Relaxed structures from a DFT study of the reaction BCl3 → BCl2* + Cl* (dissociative adsorption) on bare Si(100), with buckled dimers (p(2×2))

They can include metastable forms, forms that only their symmetry keeps from distorting, and reference structures, such as a clean host or a free molecule. Many lattices were held, and may come from another functional. Learned potentials proposed many of the starting structures, and made any amorphous part.

A slab (1 B, 3 Cl, 16 H and 56 Si atoms), relaxed in r2SCAN+rVV10 with the first 32 atoms held:
76
Lattice="10.8715 0 0 0 10.8715 0 0 0 25" pbc="T T F"
H 0.814 0.797 6.007
H 6.227 0.815 6
H 1.92 1.904 6.007
H 7.338 1.927 6
H 3.515 3.532 6.007
H 8.969 3.509 6
H 4.622 4.638 6.007
H 10.08 4.62 6
H 6.25 6.233 6.007
H 0.791 6.251 6
H 7.356 7.339 6.007
H 1.903 7.362 6
H 3.533 8.945 6
H 8.951 8.968 6.007
H 4.644 10.056 6
H 10.057 10.074 6.007
Si 0 0 6.928
Si 5.436 0 6.928
Si 2.718 2.718 6.928
Si 8.154 2.718 6.928
Si 0 5.436 6.928
Si 5.436 5.436 6.928
Si 2.718 8.154 6.928
Si 8.154 8.154 6.928
Si 4.077 1.359 8.287
Si 9.513 1.359 8.287
Si 1.359 4.077 8.287
Si 6.795 4.077 8.287
Si 4.077 6.795 8.287
Si 9.513 6.795 8.287
Si 1.359 9.513 8.287
Si 6.795 9.513 8.287
Si 8.14 0.008 9.64
Si 5.478 2.684 9.64
Si 10.831 2.758 9.642
Si 8.172 5.417 9.641
Si 0.037 8.111 9.639
Si 5.392 8.194 9.64
Si 2.723 10.865 9.643
Si 2.719 5.446 9.653
Si 1.348 1.39 10.912
Si 4.111 4.057 10.929
Si 6.772 6.799 10.892
Si 9.53 9.496 10.907
Si 6.812 1.346 11.078
Si 9.5 4.092 11.098
Si 1.37 6.776 11.084
Si 4.05 9.53 11.086
Si 0 0.002 12.233
Si 2.708 2.736 12.242
Si 8.144 8.138 12.21
Si 5.457 5.453 12.257
Si 5.404 0.036 12.471
Si 8.159 2.701 12.492
Si 0.028 5.416 12.5
Si 2.695 8.164 12.487
Si 4.109 6.709 13.705
Si 9.525 6.922 13.72
Si 6.817 9.45 13.687
Si 9.673 1.378 13.764
Si 4.063 1.517 13.765
Si 1.422 3.958 13.764
Si 6.641 4.003 13.778
Si 1.207 9.519 13.762
Si 2.008 0.716 14.488
Si 7.563 5.972 14.504
Si 8.88 10.187 14.483
Si 3.255 4.889 14.933
Si 5.918 7.642 14.898
Si 0.455 2.307 15.19
Si 4.959 3.162 15.226
Si 10.413 8.583 15.186
Cl 2.665 5.609 16.804
B 5.465 8.081 16.801
Cl 4.409 9.443 17.104
Cl 6.1 7.153 18.128

A slab (1 B, 3 Cl, 16 H and 56 Si atoms), relaxed in r2SCAN+rVV10 with the first 32 atoms held:
76
Lattice="10.8715 0 0 0 10.8715 0 0 0 25" pbc="T T F"
H 0.814 0.798 6.007
H 6.227 0.815 6
H 1.92 1.904 6.007
H 7.338 1.927 6
H 3.515 3.532 6.007
H 8.969 3.509 6
H 4.622 4.638 6.007
H 10.08 4.62 6
H 6.25 6.233 6.007
H 0.791 6.251 6
H 7.356 7.339 6.007
H 1.903 7.362 6
H 3.533 8.945 6
H 8.951 8.968 6.007
H 4.644 10.056 6
H 10.057 10.074 6.007
Si 0 0 6.928
Si 5.436 0 6.928
Si 2.718 2.718 6.928
Si 8.154 2.718 6.928
Si 0 5.436 6.928
Si 5.436 5.436 6.928
Si 2.718 8.154 6.928
Si 8.154 8.154 6.928
Si 4.077 1.359 8.287
Si 9.513 1.359 8.287
Si 1.359 4.077 8.287
Si 6.795 4.077 8.287
Si 4.077 6.795 8.287
Si 9.513 6.795 8.287
Si 1.359 9.513 8.287
Si 6.795 9.513 8.287
Si 8.139 0.009 9.64
Si 5.477 2.685 9.639
Si 10.831 2.758 9.642
Si 8.172 5.418 9.64
Si 0.037 8.111 9.638
Si 5.392 8.194 9.64
Si 2.722 10.866 9.643
Si 2.719 5.447 9.652
Si 1.348 1.39 10.911
Si 4.112 4.057 10.929
Si 6.773 6.799 10.891
Si 9.53 9.496 10.906
Si 6.812 1.346 11.077
Si 9.5 4.093 11.097
Si 1.369 6.777 11.083
Si 4.05 9.53 11.086
Si 10.87 0.002 12.232
Si 2.707 2.737 12.241
Si 8.145 8.137 12.21
Si 5.457 5.454 12.257
Si 5.404 0.036 12.47
Si 8.157 2.702 12.491
Si 0.027 5.417 12.5
Si 2.694 8.166 12.486
Si 4.108 6.71 13.703
Si 9.526 6.924 13.722
Si 6.817 9.448 13.685
Si 9.67 1.377 13.762
Si 4.062 1.517 13.763
Si 1.421 3.96 13.763
Si 6.643 4.006 13.778
Si 1.206 9.521 13.761
Si 2.007 0.718 14.485
Si 7.566 5.974 14.509
Si 8.879 10.186 14.484
Si 3.255 4.89 14.931
Si 5.914 7.642 14.896
Si 0.453 2.307 15.185
Si 4.959 3.163 15.223
Si 10.415 8.584 15.188
Cl 2.671 5.608 16.805
B 5.455 8.127 16.787
Cl 4.333 9.448 17.037
Cl 6.145 7.299 18.15

A slab (1 B, 3 Cl, 16 H and 56 Si atoms), relaxed in r2SCAN+rVV10 with the first 32 atoms held:
76
Lattice="10.8715 0 0 0 10.8715 0 0 0 25" pbc="T T F"
H 0.814 0.797 6.007
H 6.227 0.815 6
H 1.92 1.904 6.007
H 7.338 1.927 6
H 3.515 3.532 6.007
H 8.969 3.509 6
H 4.622 4.638 6.007
H 10.08 4.62 6
H 6.25 6.233 6.007
H 0.791 6.251 6
H 7.356 7.339 6.007
H 1.903 7.362 6
H 3.533 8.945 6
H 8.951 8.968 6.007
H 4.644 10.056 6
H 10.057 10.074 6.007
Si 0 0 6.928
Si 5.436 0 6.928
Si 2.718 2.718 6.928
Si 8.154 2.718 6.928
Si 0 5.436 6.928
Si 5.436 5.436 6.928
Si 2.718 8.154 6.928
Si 8.154 8.154 6.928
Si 4.077 1.359 8.287
Si 9.513 1.359 8.287
Si 1.359 4.077 8.287
Si 6.795 4.077 8.287
Si 4.077 6.795 8.287
Si 9.513 6.795 8.287
Si 1.359 9.513 8.287
Si 6.795 9.513 8.287
Si 8.143 0.012 9.645
Si 5.477 2.681 9.644
Si 10.827 2.762 9.642
Si 2.708 5.445 9.645
Si 8.174 5.415 9.639
Si 0.039 8.112 9.643
Si 5.394 8.196 9.636
Si 2.725 10.864 9.645
Si 1.333 1.382 10.906
Si 4.098 4.063 10.914
Si 6.779 6.807 10.879
Si 9.529 9.494 10.91
Si 6.819 1.351 11.093
Si 9.498 4.09 11.105
Si 1.37 6.77 11.092
Si 4.058 9.53 11.089
Si 10.869 0.002 12.239
Si 2.718 2.717 12.233
Si 5.467 5.427 12.216
Si 8.174 8.112 12.203
Si 5.431 0.012 12.484
Si 8.151 2.72 12.517
Si 0.003 5.435 12.515
Si 2.702 8.162 12.487
Si 4.172 6.751 13.703
Si 9.48 6.922 13.747
Si 6.854 9.408 13.686
Si 9.663 1.367 13.78
Si 4.075 1.502 13.76
Si 1.355 3.919 13.769
Si 6.671 4.124 13.752
Si 1.211 9.509 13.766
Si 2.02 0.691 14.5
Si 3.427 4.687 14.494
Si 8.911 10.157 14.497
Si 7.696 5.911 14.911
Si 5.977 7.605 14.946
Si 0.451 2.269 15.226
Si 5.025 3.155 15.182
Si 10.443 8.555 15.199
B 5.453 8.48 16.669
Cl 8.222 5.38 16.846
Cl 3.802 9.041 16.877
Cl 6.632 8.819 17.903

A slab (1 B, 3 Cl, 16 H and 56 Si atoms), relaxed in r2SCAN+rVV10 with the first 32 atoms held:
76
Lattice="10.8715 0 0 0 10.8715 0 0 0 25" pbc="T T F"
H 0.814 0.797 6.007
H 6.227 0.815 6
H 1.92 1.904 6.007
H 7.338 1.927 6
H 3.515 3.532 6.007
H 8.969 3.509 6
H 4.622 4.638 6.007
H 10.08 4.62 6
H 6.25 6.233 6.007
H 0.791 6.251 6
H 7.356 7.339 6.007
H 1.903 7.362 6
H 3.533 8.945 6
H 8.951 8.968 6.007
H 4.644 10.056 6
H 10.057 10.074 6.007
Si 0 0 6.928
Si 5.436 0 6.928
Si 2.718 2.718 6.928
Si 8.154 2.718 6.928
Si 0 5.436 6.928
Si 5.436 5.436 6.928
Si 2.718 8.154 6.928
Si 8.154 8.154 6.928
Si 4.077 1.359 8.287
Si 9.513 1.359 8.287
Si 1.359 4.077 8.287
Si 6.795 4.077 8.287
Si 4.077 6.795 8.287
Si 9.513 6.795 8.287
Si 1.359 9.513 8.287
Si 6.795 9.513 8.287
Si 8.143 0.012 9.645
Si 5.477 2.681 9.644
Si 10.827 2.762 9.642
Si 2.707 5.445 9.646
Si 8.174 5.415 9.639
Si 0.038 8.112 9.642
Si 5.394 8.196 9.636
Si 2.725 10.864 9.645
Si 1.334 1.383 10.905
Si 4.097 4.061 10.914
Si 6.78 6.808 10.88
Si 9.528 9.494 10.908
Si 6.82 1.352 11.093
Si 9.499 4.091 11.106
Si 1.368 6.771 11.092
Si 4.058 9.53 11.089
Si 10.868 0.001 12.235
Si 2.717 2.716 12.237
Si 5.467 5.426 12.214
Si 8.175 8.114 12.205
Si 5.43 0.013 12.484
Si 8.152 2.721 12.518
Si 0.002 5.436 12.517
Si 2.701 8.162 12.485
Si 4.165 6.744 13.699
Si 6.849 9.406 13.685
Si 9.663 1.362 13.776
Si 4.081 1.506 13.765
Si 1.35 3.916 13.775
Si 6.672 4.127 13.753
Si 9.481 6.926 13.752
Si 1.213 9.516 13.76
Si 2.026 0.696 14.501
Si 3.425 4.679 14.494
Si 8.905 10.156 14.5
Si 7.691 5.918 14.913
Si 5.965 7.605 14.942
Si 0.448 2.263 15.229
Si 5.031 3.156 15.189
Si 10.445 8.564 15.197
B 5.449 8.506 16.652
Cl 8.207 5.394 16.853
Cl 3.794 9.05 16.879
Cl 6.646 8.892 17.856

A slab (1 B, 3 Cl, 16 H and 56 Si atoms), relaxed in r2SCAN+rVV10 with the first 32 atoms held:
76
Lattice="10.8715 0 0 0 10.8715 0 0 0 25" pbc="T T F"
H 0.814 0.797 6.007
H 6.227 0.815 6
H 1.92 1.904 6.007
H 7.338 1.927 6
H 3.515 3.532 6.007
H 8.969 3.509 6
H 4.622 4.638 6.007
H 10.08 4.62 6
H 6.25 6.233 6.007
H 0.791 6.251 6
H 7.356 7.339 6.007
H 1.903 7.362 6
H 3.533 8.945 6
H 8.951 8.968 6.007
H 4.644 10.056 6
H 10.057 10.074 6.007
Si 0 0 6.928
Si 5.436 0 6.928
Si 2.718 2.718 6.928
Si 8.154 2.718 6.928
Si 0 5.436 6.928
Si 5.436 5.436 6.928
Si 2.718 8.154 6.928
Si 8.154 8.154 6.928
Si 4.077 1.359 8.287
Si 9.513 1.359 8.287
Si 1.359 4.077 8.287
Si 6.795 4.077 8.287
Si 4.077 6.795 8.287
Si 9.513 6.795 8.287
Si 1.359 9.513 8.287
Si 6.795 9.513 8.287
Si 8.145 0.008 9.645
Si 5.476 2.677 9.636
Si 10.837 2.758 9.645
Si 8.168 5.425 9.645
Si 2.696 5.457 9.638
Si 0.043 8.11 9.641
Si 5.395 8.189 9.643
Si 2.728 10.861 9.646
Si 1.348 1.38 10.917
Si 4.09 4.066 10.879
Si 6.779 6.809 10.911
Si 9.537 9.49 10.905
Si 6.81 1.343 11.088
Si 9.508 4.102 11.094
Si 1.371 6.781 11.105
Si 4.049 9.518 11.09
Si 2.71 2.756 12.216
Si 5.4 5.452 12.207
Si 8.155 8.155 12.237
Si 0.002 10.869 12.238
Si 8.166 2.715 12.481
Si 0.007 5.435 12.524
Si 2.717 8.151 12.517
Si 5.437 10.855 12.479
Si 4.018 1.445 13.699
Si 6.697 4.131 13.693
Si 4.194 6.743 13.745
Si 9.658 1.366 13.756
Si 1.413 3.952 13.763
Si 9.519 6.952 13.774
Si 6.785 9.367 13.759
Si 1.2 9.499 13.78
Si 1.954 0.705 14.496
Si 7.441 6.194 14.486
Si 8.834 10.189 14.487
Si 4.89 3.255 14.93
Si 3.204 4.974 14.949
Si 0.431 2.308 15.189
Si 5.837 7.715 15.178
Si 10.398 8.621 15.217
Cl 5.524 2.658 16.814
B 2.648 5.476 16.812
Cl 2.324 7.156 17.179
Cl 2.402 4.275 18.048

A slab (1 B, 3 Cl, 16 H and 56 Si atoms), relaxed in r2SCAN+rVV10 with the first 32 atoms held:
76
Lattice="10.8715 0 0 0 10.8715 0 0 0 25" pbc="T T F"
H 0.814 0.798 6.007
H 6.227 0.815 6
H 1.92 1.904 6.007
H 7.338 1.927 6
H 3.515 3.532 6.007
H 8.969 3.509 6
H 4.622 4.638 6.007
H 10.08 4.62 6
H 6.25 6.233 6.007
H 0.791 6.251 6
H 7.356 7.339 6.007
H 1.903 7.362 6
H 3.533 8.945 6
H 8.951 8.968 6.007
H 4.644 10.056 6
H 10.057 10.074 6.007
Si 0 0 6.928
Si 5.436 0 6.928
Si 2.718 2.718 6.928
Si 8.154 2.718 6.928
Si 0 5.436 6.928
Si 5.436 5.436 6.928
Si 2.718 8.154 6.928
Si 8.154 8.154 6.928
Si 4.077 1.359 8.287
Si 9.513 1.359 8.287
Si 1.359 4.077 8.287
Si 6.795 4.077 8.287
Si 4.077 6.795 8.287
Si 9.513 6.795 8.287
Si 1.359 9.513 8.287
Si 6.795 9.513 8.287
Si 8.143 0.013 9.643
Si 5.476 2.681 9.641
Si 10.828 2.762 9.642
Si 2.706 5.446 9.643
Si 8.174 5.416 9.64
Si 0.038 8.113 9.641
Si 5.394 8.197 9.637
Si 2.725 10.865 9.647
Si 1.335 1.385 10.91
Si 4.094 4.06 10.909
Si 6.781 6.808 10.881
Si 9.527 9.494 10.906
Si 6.818 1.351 11.089
Si 9.499 4.091 11.106
Si 1.369 6.772 11.09
Si 4.059 9.53 11.092
Si 10.868 -0.001 12.236
Si 2.72 2.718 12.242
Si 5.467 5.42 12.208
Si 8.169 8.123 12.206
Si 5.431 0.017 12.485
Si 8.151 2.716 12.514
Si 0.003 5.438 12.514
Si 2.703 8.158 12.487
Si 6.661 4.111 13.746
Si 4.173 6.737 13.698
Si 9.477 6.928 13.743
Si 6.853 9.42 13.694
Si 9.665 1.364 13.775
Si 4.084 1.507 13.772
Si 1.356 3.927 13.778
Si 1.209 9.509 13.762
Si 2.024 0.695 14.496
Si 3.434 4.679 14.506
Si 8.91 10.159 14.506
Si 7.684 5.906 14.887
Si 5.974 7.622 14.927
Si 0.452 2.267 15.219
Si 5.038 3.148 15.211
Si 10.443 8.554 15.201
Cl 8.188 5.413 16.843
B 5.553 8.043 16.842
Cl 6.335 9.38 17.646
Cl 4.43 7.044 17.727
